Relaxed crystal structures

Sr3Cd2As2Se2 (R-3m), relaxed in r2SCAN+rVV10:
{"group": "R-3m", "cell": {"a": 4.438, "c": 43.784}, "sites": [["Sr", "3a", 0, 0, 0], ["Sr", "6c", 0, 0, 0.4152], ["Cd", "6c", 0, 0, 0.1889], ["As", "6c", 0, 0, 0.1243], ["Se", "6c", 0, 0, 0.2924]]}

Ca3Cd2As2Se2 (R-3m), relaxed in r2SCAN+rVV10:
{"group": "R-3m", "cell": {"a": 4.306, "c": 41.725}, "sites": [["Ca", "3a", 0, 0, 0], ["Ca", "6c", 0, 0, 0.4131], ["Cd", "6c", 0, 0, 0.1893], ["As", "6c", 0, 0, 0.1209], ["Se", "6c", 0, 0, 0.2934]]}

Li8Cd2As2Se3 (R-3m), relaxed in r2SCAN+rVV10:
{"group": "R-3m", "cell": {"a": 4.325, "c": 52.691}, "sites": [["Li", "6c", 0, 0, 0.0488], ["Li", "6c", 0, 0, 0.3492], ["Li", "6c", 0, 0, 0.4467], ["Li", "6c", 0, 0, 0.2531], ["Cd", "6c", 0, 0, 0.1486], ["As", "6c", 0, 0, 0.2031], ["Se", "3a", 0, 0, 0], ["Se", "6c", 0, 0, 0.398]]}

Ca3CdZnAs2Se2 (R3m), relaxed in r2SCAN+rVV10:
{"group": "R3m", "cell": {"a": 4.23, "c": 41.642}, "sites": [["Ca", "3a", 0, 0, 0], ["Ca", "3a", 0, 0, 0.4144], ["Ca", "3a", 0, 0, 0.5856], ["Cd", "3a", 0, 0, 0.1884], ["Zn", "3a", 0, 0, 0.8102], ["As", "3a", 0, 0, 0.1236], ["As", "3a", 0, 0, 0.8772], ["Se", "3a", 0, 0, 0.2931], ["Se", "3a", 0, 0, 0.7076]]}

Sr3MgCdAs2Se2 (R3m), relaxed in r2SCAN+rVV10:
{"group": "R3m", "cell": {"a": 4.42, "c": 43.801}, "sites": [["Sr", "3a", 0, 0, 0], ["Sr", "3a", 0, 0, 0.4155], ["Sr", "3a", 0, 0, 0.5846], ["Cd", "3a", 0, 0, 0.1887], ["Mg", "3a", 0, 0, 0.8121], ["As", "3a", 0, 0, 0.1257], ["As", "3a", 0, 0, 0.8749], ["Se", "3a", 0, 0, 0.2923], ["Se", "3a", 0, 0, 0.7078]]}

Ba3MgCdAs2Se2 (R3m), relaxed in r2SCAN+rVV10:
{"group": "R3m", "cell": {"a": 4.562, "c": 46.335}, "sites": [["Ba", "3a", 0, 0, 0], ["Ba", "3a", 0, 0, 0.4175], ["Ba", "3a", 0, 0, 0.5825], ["Cd", "3a", 0, 0, 0.1881], ["Mg", "3a", 0, 0, 0.8134], ["As", "3a", 0, 0, 0.1288], ["As", "3a", 0, 0, 0.8721], ["Se", "3a", 0, 0, 0.2913], ["Se", "3a", 0, 0, 0.7089]]}

Sr2CaCd2As2Se2 (R-3m), relaxed in r2SCAN+rVV10:
{"group": "R-3m", "cell": {"a": 4.394, "c": 43.093}, "sites": [["Ca", "3a", 0, 0, 0], ["Sr", "6c", 0, 0, 0.4132], ["Cd", "6c", 0, 0, 0.1892], ["As", "6c", 0, 0, 0.1234], ["Se", "6c", 0, 0, 0.2954]]}

Sr3MgCdAs2Se2 (P2/m), relaxed in r2SCAN+rVV10:
{"group": "P2/m", "cell": {"a": 7.651, "b": 4.421, "c": 14.819, "beta": 99.88}, "sites": [["Sr", "1a", 0, 0, 0], ["Sr", "1e", 0.5, 0.5, 0], ["Sr", "2m", 0.4162, 0, 0.2449], ["Sr", "2n", 0.9139, 0.5, 0.2479], ["Cd", "2m", 0.1879, 0, 0.5682], ["Mg", "2n", 0.6913, 0.5, 0.5627], ["As", "2m", 0.1312, 0, 0.3759], ["As", "2n", 0.6185, 0.5, 0.3773], ["Se", "2m", 0.2918, 0, 0.8767], ["Se", "2n", 0.7931, 0.5, 0.8768]]}

Sr3MgCdAs2Se2 (P63mc), relaxed in r2SCAN+rVV10:
{"group": "P6_3mc", "cell": {"a": 4.401, "c": 29.591}, "sites": [["As", "2a", 0, 0, 0], ["Sr", "2b", "1/3", "2/3", 0.5637], ["Se", "2b", "1/3", "2/3", 0.1274], ["Sr", "2b", "1/3", "2/3", 0.6909], ["Se", "2a", 0, 0, 0.252], ["Sr", "2b", "1/3", "2/3", 0.3129], ["As", "2b", "1/3", "2/3", 0.8775], ["Mg", "2a", 0, 0, 0.4069], ["Cd", "2b", "1/3", "2/3", 0.9708]]}
